Relaxed structures from a DFT study of interstitial F at the 30° Shockley partial in Ge (Fd-3m)

They can include metastable forms and reference structures, such as a clean host or a free molecule. Learned potentials proposed many of the starting structures, and made any amorphous part.

The defect in the perfect supercell (FGe576), relaxed in r2SCAN:
577
Lattice="20.8635 -19.6703 0 20.8635 19.6703 0 0 0 16.0607" pbc="T T T"
Ge 20.867 -17.208 0.001
Ge 23.183 -16.394 0.002
Ge 16.223 -13.931 0.001
Ge 23.172 -13.937 0.001
Ge 18.541 -13.112 0.001
Ge 25.487 -13.123 0.003
Ge 11.589 -10.656 0
Ge 18.536 -10.655 0.001
Ge 25.471 -10.667 0.002
Ge 27.785 -9.851 0.011
Ge 13.905 -9.835 0
Ge 20.852 -9.835 0.002
Ge 13.905 -7.377 -0.001
Ge 20.843 -7.378 0.001
Ge 27.702 -7.393 0.036
Ge 9.274 -6.557 0
Ge 16.22 -6.556 0
Ge 23.155 -6.556 0.005
Ge 9.276 -4.099 0
Ge 16.225 -4.098 0
Ge 23.172 -4.098 0.001
Ge 37.13 -4.078 0.012
Ge 4.646 -3.278 0.001
Ge 11.592 -3.278 0
Ge 18.541 -3.277 0
Ge 25.489 -3.278 0.002
Ge 32.475 -3.29 0.004
Ge 4.642 -0.82 0.001
Ge 11.593 -0.82 0
Ge 18.545 -0.819 0
Ge 25.497 -0.82 -0.001
Ge 39.425 -0.808 0.003
Ge 0.014 0.005 0.003
Ge 6.959 -0.001 0.001
Ge 13.91 0 0
Ge 20.862 0.001 0.001
Ge 27.816 -0.002 0.001
Ge 34.779 0.006 0.003
Ge 6.955 2.457 0.001
Ge 13.911 2.459 0
Ge 20.865 2.458 0
Ge 27.819 2.456 0
Ge 34.773 2.464 0.002
Ge 9.273 3.276 0.001
Ge 16.229 3.277 0.001
Ge 23.182 3.278 0.001
Ge 30.136 3.275 0
Ge 37.092 3.283 0.002
Ge 9.269 5.734 0.001
Ge 16.233 5.735 0.003
Ge 23.184 5.736 0
Ge 30.137 5.734 -0.001
Ge 11.591 6.552 0.001
Ge 18.55 6.556 0.001
Ge 25.502 6.555 0.001
Ge 32.453 6.556 0
Ge 11.59 9.013 0.02
Ge 18.557 9.014 0.003
Ge 25.504 9.013 0.001
Ge 20.873 9.835 0.002
Ge 27.82 9.834 0.001
Ge 20.883 12.293 0.004
Ge 27.823 12.292 0
Ge 16.307 13.129 0.023
Ge 23.198 13.115 0.002
Ge 23.194 15.573 0.002
Ge 18.58 16.404 0.007
Ge 29.999 -6.562 0.086
Ge 14.001 12.277 0.077
Ge 19.705 -16.39 2.009
Ge 19.698 -13.934 2.008
Ge 26.653 -13.938 2.008
Ge 15.065 -13.112 2.009
Ge 22.015 -13.116 2.01
Ge 15.063 -10.654 2.008
Ge 22.007 -10.659 2.009
Ge 28.962 -10.663 2.011
Ge 10.431 -9.836 2.008
Ge 17.378 -9.834 2.009
Ge 24.321 -9.839 2.013
Ge 10.432 -7.378 2.006
Ge 17.375 -7.376 2.008
Ge 24.291 -7.382 2.022
Ge 31.289 -7.395 2.011
Ge 12.747 -6.556 2.007
Ge 19.69 -6.555 2.01
Ge 26.592 -6.553 2.043
Ge 33.605 -6.541 2.015
Ge 5.803 -4.099 2.009
Ge 12.751 -4.098 2.007
Ge 19.698 -4.097 2.008
Ge 26.655 -4.097 2.006
Ge 33.63 -4.088 2.017
Ge 8.119 -3.279 2.008
Ge 15.067 -3.277 2.008
Ge 22.015 -3.277 2.009
Ge 28.983 -3.284 2.003
Ge 35.948 -3.269 2.012
Ge 1.17 -0.817 2.01
Ge 8.118 -0.821 2.008
Ge 15.069 -0.819 2.007
Ge 22.021 -0.819 2.008
Ge 28.98 -0.824 2.005
Ge 35.94 -0.812 2.009
Ge 3.485 0.001 2.01
Ge 10.434 0 2.008
Ge 17.386 0.001 2.008
Ge 24.338 0 2.008
Ge 31.298 -0.003 2.007
Ge 38.258 0.005 2.009
Ge 3.479 2.458 2.009
Ge 10.433 2.457 2.008
Ge 17.388 2.459 2.008
Ge 24.341 2.458 2.007
Ge 31.297 2.456 2.006
Ge 38.252 2.462 2.008
Ge 5.796 3.276 2.009
Ge 12.751 3.277 2.008
Ge 19.706 3.279 2.008
Ge 26.659 3.276 2.008
Ge 33.613 3.281 2.01
Ge 12.752 5.735 2.01
Ge 19.709 5.736 2.009
Ge 26.661 5.734 2.007
Ge 33.611 5.739 2.008
Ge 8.107 6.55 2.01
Ge 15.07 6.554 2.009
Ge 22.026 6.556 2.009
Ge 28.978 6.554 2.008
Ge 15.073 9.013 2.013
Ge 22.03 9.014 2.01
Ge 28.979 9.012 2.007
Ge 10.417 9.823 2.02
Ge 17.394 9.835 2.009
Ge 24.347 9.834 2.009
Ge 17.432 12.294 2.033
Ge 24.351 12.292 2.01
Ge 19.74 13.119 2.018
Ge 26.667 13.113 2.009
Ge 19.727 15.577 2.015
Ge 22.041 16.396 2.012
Ge 20.865 -17.211 4.016
Ge 23.182 -16.392 4.016
Ge 16.223 -13.933 4.016
Ge 23.177 -13.935 4.015
Ge 18.54 -13.113 4.016
Ge 25.494 -13.116 4.016
Ge 11.588 -10.656 4.015
Ge 18.535 -10.656 4.016
Ge 25.488 -10.658 4.016
Ge 13.904 -9.834 4.015
Ge 20.851 -9.835 4.017
Ge 27.806 -9.838 4.019
Ge 13.902 -7.376 4.014
Ge 20.84 -7.378 4.021
Ge 27.807 -7.381 4.015
Ge 9.277 -6.557 4.015
Ge 16.216 -6.555 4.014
Ge 23.151 -6.555 4.028
Ge 30.129 -6.556 4.019
Ge 9.277 -4.099 4.015
Ge 16.224 -4.097 4.015
Ge 23.177 -4.097 4.015
Ge 30.139 -4.1 4.015
Ge 37.102 -4.096 4.019
Ge 4.647 -3.278 4.017
Ge 11.593 -3.278 4.015
Ge 18.541 -3.276 4.016
Ge 25.497 -3.276 4.016
Ge 32.456 -3.276 4.021
Ge 4.643 -0.82 4.016
Ge 11.594 -0.82 4.015
Ge 18.544 -0.818 4.015
Ge 25.499 -0.819 4.015
Ge 32.458 -0.818 4.016
Ge 39.415 -0.818 4.016
Ge 0.006 0.002 4.016
Ge 6.959 -0.001 4.016
Ge 13.91 0 4.016
Ge 20.861 0.002 4.015
Ge 27.819 -0.004 4.015
Ge 34.776 0.003 4.017
Ge 6.956 2.457 4.016
Ge 13.911 2.458 4.016
Ge 20.865 2.459 4.015
Ge 27.82 2.454 4.014
Ge 34.773 2.46 4.016
Ge 9.273 3.276 4.016
Ge 16.228 3.279 4.016
Ge 23.183 3.278 4.015
Ge 30.137 3.275 4.015
Ge 37.09 3.28 4.016
Ge 9.271 5.734 4.016
Ge 16.23 5.737 4.017
Ge 23.185 5.735 4.015
Ge 30.137 5.734 4.014
Ge 11.589 6.551 4.018
Ge 18.548 6.556 4.016
Ge 25.503 6.554 4.016
Ge 32.452 6.557 4.016
Ge 11.591 9.009 4.021
Ge 18.551 9.014 4.017
Ge 25.505 9.012 4.016
Ge 13.907 9.834 4.017
Ge 20.87 9.834 4.017
Ge 27.821 9.833 4.016
Ge 13.909 12.291 4.018
Ge 20.884 12.292 4.025
Ge 27.826 12.291 4.014
Ge 16.231 13.117 4.016
Ge 23.198 13.114 4.02
Ge 23.195 15.572 4.018
Ge 18.557 16.395 4.018
Ge 19.704 -16.391 6.023
Ge 19.7 -13.934 6.022
Ge 26.655 -13.936 6.022
Ge 15.064 -13.113 6.023
Ge 22.017 -13.114 6.023
Ge 15.061 -10.655 6.022
Ge 22.012 -10.657 6.022
Ge 28.971 -10.659 6.022
Ge 10.431 -9.835 6.023
Ge 17.376 -9.835 6.023
Ge 24.329 -9.836 6.022
Ge 10.432 -7.377 6.023
Ge 17.367 -7.377 6.022
Ge 24.329 -7.379 6.021
Ge 31.292 -7.381 6.026
Ge 12.747 -6.556 6.023
Ge 19.678 -6.554 6.021
Ge 26.649 -6.557 6.021
Ge 33.611 -6.555 6.028
Ge 5.806 -4.099 6.022
Ge 12.75 -4.098 6.023
Ge 19.699 -4.097 6.022
Ge 26.656 -4.099 6.022
Ge 33.621 -4.098 6.025
Ge 8.121 -3.278 6.023
Ge 15.066 -3.277 6.023
Ge 22.018 -3.275 6.022
Ge 28.975 -3.28 6.024
Ge 35.938 -3.275 6.024
Ge 1.165 -0.819 6.023
Ge 8.119 -0.821 6.023
Ge 15.068 -0.819 6.023
Ge 22.021 -0.818 6.022
Ge 28.979 -0.822 6.023
Ge 35.937 -0.817 6.023
Ge 3.482 0 6.023
Ge 10.435 0 6.023
Ge 17.385 0.002 6.023
Ge 24.339 0.002 6.022
Ge 31.296 0 6.024
Ge 38.254 0.002 6.023
Ge 3.478 2.458 6.022
Ge 10.434 2.457 6.023
Ge 17.388 2.46 6.023
Ge 24.342 2.459 6.022
Ge 31.296 2.458 6.023
Ge 38.251 2.46 6.023
Ge 5.796 3.277 6.023
Ge 12.751 3.276 6.024
Ge 19.705 3.278 6.023
Ge 26.661 3.274 6.024
Ge 33.613 3.279 6.023
Ge 12.752 5.734 6.024
Ge 19.708 5.736 6.023
Ge 26.662 5.733 6.023
Ge 33.611 5.737 6.023
Ge 8.109 6.554 6.023
Ge 15.068 6.557 6.024
Ge 22.026 6.555 6.023
Ge 28.978 6.553 6.023
Ge 15.071 9.015 6.024
Ge 22.029 9.012 6.023
Ge 28.979 9.012 6.023
Ge 10.425 9.832 6.024
Ge 17.389 9.836 6.024
Ge 24.347 9.833 6.023
Ge 17.39 12.293 6.023
Ge 24.36 12.291 6.021
Ge 19.71 13.116 6.024
Ge 26.672 13.113 6.022
Ge 19.716 15.573 6.023
Ge 22.033 16.393 6.024
Ge 20.865 -17.211 8.03
Ge 23.182 -16.392 8.03
Ge 16.223 -13.933 8.029
Ge 23.177 -13.935 8.029
Ge 18.539 -13.114 8.029
Ge 25.494 -13.116 8.03
Ge 11.588 -10.656 8.03
Ge 18.535 -10.656 8.028
Ge 25.488 -10.658 8.028
Ge 13.904 -9.834 8.03
Ge 20.85 -9.836 8.027
Ge 27.805 -9.838 8.027
Ge 13.902 -7.377 8.031
Ge 20.836 -7.378 8.021
Ge 27.806 -7.38 8.027
Ge 9.276 -6.557 8.031
Ge 16.216 -6.555 8.031
Ge 23.145 -6.555 8.013
Ge 30.13 -6.557 8.035
Ge 9.277 -4.099 8.031
Ge 16.224 -4.097 8.03
Ge 23.175 -4.097 8.028
Ge 30.138 -4.1 8.032
Ge 37.103 -4.096 8.028
Ge 4.648 -3.278 8.029
Ge 11.593 -3.278 8.031
Ge 18.541 -3.276 8.03
Ge 25.495 -3.275 8.028
Ge 32.455 -3.277 8.03
Ge 4.644 -0.82 8.029
Ge 11.593 -0.82 8.03
Ge 18.544 -0.818 8.03
Ge 25.498 -0.818 8.029
Ge 32.458 -0.819 8.031
Ge 39.416 -0.817 8.03
Ge 0.006 0.002 8.03
Ge 6.96 -0.001 8.03
Ge 13.91 0.001 8.032
Ge 20.862 0.001 8.03
Ge 27.818 -0.005 8.032
Ge 34.775 0.002 8.03
Ge 6.956 2.457 8.029
Ge 13.911 2.459 8.031
Ge 20.865 2.459 8.03
Ge 27.82 2.454 8.031
Ge 34.773 2.46 8.03
Ge 9.273 3.276 8.03
Ge 16.228 3.279 8.031
Ge 23.182 3.278 8.031
Ge 30.137 3.275 8.032
Ge 37.09 3.28 8.03
Ge 9.271 5.734 8.029
Ge 16.231 5.737 8.03
Ge 23.185 5.735 8.03
Ge 30.137 5.733 8.031
Ge 11.589 6.552 8.031
Ge 18.549 6.556 8.03
Ge 25.502 6.554 8.031
Ge 32.452 6.557 8.03
Ge 11.591 9.009 8.027
Ge 18.552 9.013 8.028
Ge 25.505 9.012 8.03
Ge 13.907 9.834 8.033
Ge 20.871 9.834 8.03
Ge 27.821 9.833 8.031
Ge 13.907 12.291 8.038
Ge 20.89 12.292 8.018
Ge 27.825 12.291 8.031
Ge 16.23 13.117 8.031
Ge 23.202 13.114 8.025
Ge 23.196 15.572 8.027
Ge 18.557 16.395 8.03
Ge 19.705 -16.391 10.037
Ge 19.698 -13.934 10.036
Ge 26.653 -13.938 10.036
Ge 15.064 -13.112 10.037
Ge 22.014 -13.116 10.036
Ge 15.062 -10.655 10.037
Ge 22.005 -10.659 10.034
Ge 28.961 -10.663 10.033
Ge 10.431 -9.836 10.039
Ge 17.378 -9.834 10.037
Ge 24.319 -9.84 10.031
Ge 10.432 -7.378 10.039
Ge 17.375 -7.376 10.037
Ge 24.281 -7.383 10.017
Ge 31.285 -7.394 10.047
Ge 12.747 -6.556 10.039
Ge 19.69 -6.555 10.035
Ge 26.578 -6.553 9.991
Ge 33.607 -6.542 10.048
Ge 5.803 -4.099 10.037
Ge 12.751 -4.098 10.038
Ge 19.698 -4.098 10.036
Ge 26.652 -4.097 10.036
Ge 33.629 -4.089 10.033
Ge 8.119 -3.278 10.038
Ge 15.067 -3.277 10.039
Ge 22.015 -3.277 10.036
Ge 28.982 -3.286 10.045
Ge 35.948 -3.27 10.036
Ge 1.171 -0.816 10.035
Ge 8.118 -0.821 10.037
Ge 15.069 -0.819 10.038
Ge 22.02 -0.819 10.037
Ge 28.979 -0.826 10.041
Ge 35.94 -0.813 10.037
Ge 3.486 0.001 10.037
Ge 10.434 0 10.039
Ge 17.386 0.001 10.038
Ge 24.338 0 10.037
Ge 31.298 -0.005 10.041
Ge 38.258 0.005 10.037
Ge 3.479 2.458 10.036
Ge 10.434 2.457 10.037
Ge 17.388 2.459 10.037
Ge 24.341 2.458 10.038
Ge 31.297 2.455 10.04
Ge 38.251 2.462 10.037
Ge 5.796 3.276 10.037
Ge 12.751 3.277 10.039
Ge 19.706 3.278 10.039
Ge 26.659 3.276 10.038
Ge 33.613 3.281 10.037
Ge 12.752 5.736 10.037
Ge 19.709 5.736 10.037
Ge 26.661 5.734 10.038
Ge 33.611 5.738 10.037
Ge 8.107 6.55 10.036
Ge 15.071 6.556 10.04
Ge 22.026 6.556 10.038
Ge 28.977 6.554 10.039
Ge 15.074 9.015 10.035
Ge 22.03 9.014 10.037
Ge 28.979 9.013 10.038
Ge 10.416 9.824 10.029
Ge 17.396 9.835 10.037
Ge 24.347 9.834 10.038
Ge 17.445 12.293 10.003
Ge 24.351 12.292 10.036
Ge 19.749 13.12 10.024
Ge 26.667 13.113 10.038
Ge 19.73 15.578 10.03
Ge 22.043 16.397 10.035
Ge 20.867 -17.208 12.044
Ge 23.182 -16.394 12.044
Ge 16.223 -13.931 12.044
Ge 23.17 -13.938 12.043
Ge 18.54 -13.112 12.045
Ge 25.485 -13.125 12.043
Ge 11.589 -10.656 12.046
Ge 18.535 -10.655 12.044
Ge 25.468 -10.67 12.041
Ge 27.78 -9.854 12.034
Ge 13.905 -9.835 12.046
Ge 20.851 -9.835 12.044
Ge 13.905 -7.377 12.045
Ge 20.843 -7.378 12.043
Ge 27.672 -7.398 11.997
Ge 9.275 -6.557 12.046
Ge 16.22 -6.556 12.046
Ge 23.155 -6.556 12.041
Ge 29.959 -6.572 11.957
Ge 9.276 -4.099 12.046
Ge 16.225 -4.098 12.045
Ge 23.171 -4.098 12.043
Ge 37.134 -4.077 12.033
Ge 4.647 -3.278 12.046
Ge 11.592 -3.278 12.046
Ge 18.541 -3.277 12.045
Ge 25.489 -3.278 12.042
Ge 32.471 -3.297 12.047
Ge 4.643 -0.82 12.045
Ge 11.593 -0.82 12.046
Ge 18.545 -0.819 12.045
Ge 25.497 -0.82 12.045
Ge 32.457 -0.831 12.05
Ge 39.427 -0.807 12.042
Ge 0.015 0.006 12.044
Ge 6.96 -0.001 12.045
Ge 13.91 0 12.047
Ge 20.862 0.001 12.046
Ge 27.815 -0.002 12.045
Ge 34.777 0.004 12.044
Ge 6.956 2.457 12.044
Ge 13.911 2.459 12.046
Ge 20.865 2.458 12.045
Ge 27.818 2.456 12.046
Ge 34.772 2.462 12.043
Ge 9.274 3.277 12.045
Ge 16.229 3.277 12.046
Ge 23.182 3.278 12.046
Ge 30.136 3.276 12.046
Ge 37.092 3.282 12.045
Ge 9.271 5.736 12.043
Ge 16.233 5.735 12.044
Ge 23.185 5.736 12.045
Ge 30.136 5.734 12.046
Ge 11.593 6.555 12.047
Ge 18.55 6.556 12.046
Ge 25.502 6.555 12.046
Ge 32.453 6.556 12.046
Ge 11.593 9.018 12.026
Ge 18.557 9.014 12.043
Ge 25.504 9.013 12.046
Ge 20.874 9.835 12.045
Ge 27.82 9.834 12.046
Ge 14.036 12.284 11.97
Ge 20.884 12.293 12.042
Ge 27.823 12.292 12.045
Ge 16.332 13.131 12.013
Ge 23.198 13.115 12.045
Ge 23.194 15.573 12.044
Ge 18.583 16.406 12.039
Ge 30.133 -4.114 12.065
Ge 13.923 9.828 12.056
F 32.338 -6.639 13.908
Ge 30.689 -7.58 14.047
Ge 19.719 -16.374 14.053
Ge 26.634 -13.953 14.053
Ge 19.705 -13.922 14.053
Ge 15.065 -13.113 14.053
Ge 22.02 -13.11 14.053
Ge 15.063 -10.655 14.053
Ge 22.009 -10.654 14.053
Ge 28.913 -10.701 14.052
Ge 10.431 -9.836 14.054
Ge 17.379 -9.835 14.053
Ge 24.323 -9.837 14.053
Ge 10.432 -7.377 14.053
Ge 17.376 -7.377 14.053
Ge 24.301 -7.38 14.054
Ge 12.748 -6.556 14.054
Ge 19.69 -6.556 14.053
Ge 26.609 -6.557 14.053
Ge 34.211 -6.332 14.051
Ge 5.803 -4.099 14.053
Ge 12.75 -4.098 14.053
Ge 19.699 -4.098 14.053
Ge 26.641 -4.1 14.052
Ge 33.751 -3.943 14.056
Ge 8.119 -3.278 14.054
Ge 15.067 -3.278 14.054
Ge 22.016 -3.278 14.053
Ge 28.959 -3.278 14.053
Ge 36.054 -3.173 14.054
Ge 1.167 -0.819 14.053
Ge 8.118 -0.82 14.053
Ge 15.069 -0.82 14.053
Ge 22.02 -0.82 14.053
Ge 28.976 -0.819 14.053
Ge 35.983 -0.739 14.053
Ge 3.482 -0.003 14.054
Ge 10.434 0 14.054
Ge 17.386 0 14.054
Ge 24.338 0 14.053
Ge 31.296 -0.004 14.054
Ge 38.295 0.044 14.053
Ge 3.473 2.452 14.053
Ge 10.433 2.458 14.053
Ge 17.389 2.458 14.053
Ge 24.341 2.458 14.053
Ge 31.297 2.456 14.053
Ge 38.269 2.49 14.053
Ge 5.789 3.264 14.053
Ge 12.751 3.277 14.054
Ge 19.706 3.278 14.054
Ge 26.659 3.276 14.054
Ge 33.613 3.279 14.054
Ge 12.754 5.737 14.054
Ge 19.709 5.736 14.053
Ge 26.661 5.734 14.053
Ge 33.612 5.737 14.053
Ge 8.087 6.519 14.053
Ge 15.074 6.549 14.055
Ge 22.026 6.556 14.054
Ge 28.977 6.555 14.054
Ge 15.09 9.007 14.054
Ge 22.03 9.014 14.053
Ge 28.978 9.013 14.053
Ge 10.392 9.728 14.054
Ge 17.404 9.835 14.054
Ge 24.347 9.834 14.054
Ge 17.425 12.293 14.053
Ge 24.352 12.292 14.053
Ge 19.736 13.119 14.055
Ge 26.667 13.113 14.054
Ge 19.724 15.577 14.053
Ge 22.039 16.394 14.054
Ge 30.138 -4.104 16.041
Ge 32.459 -0.825 16.058
Ge 13.918 9.82 16.054
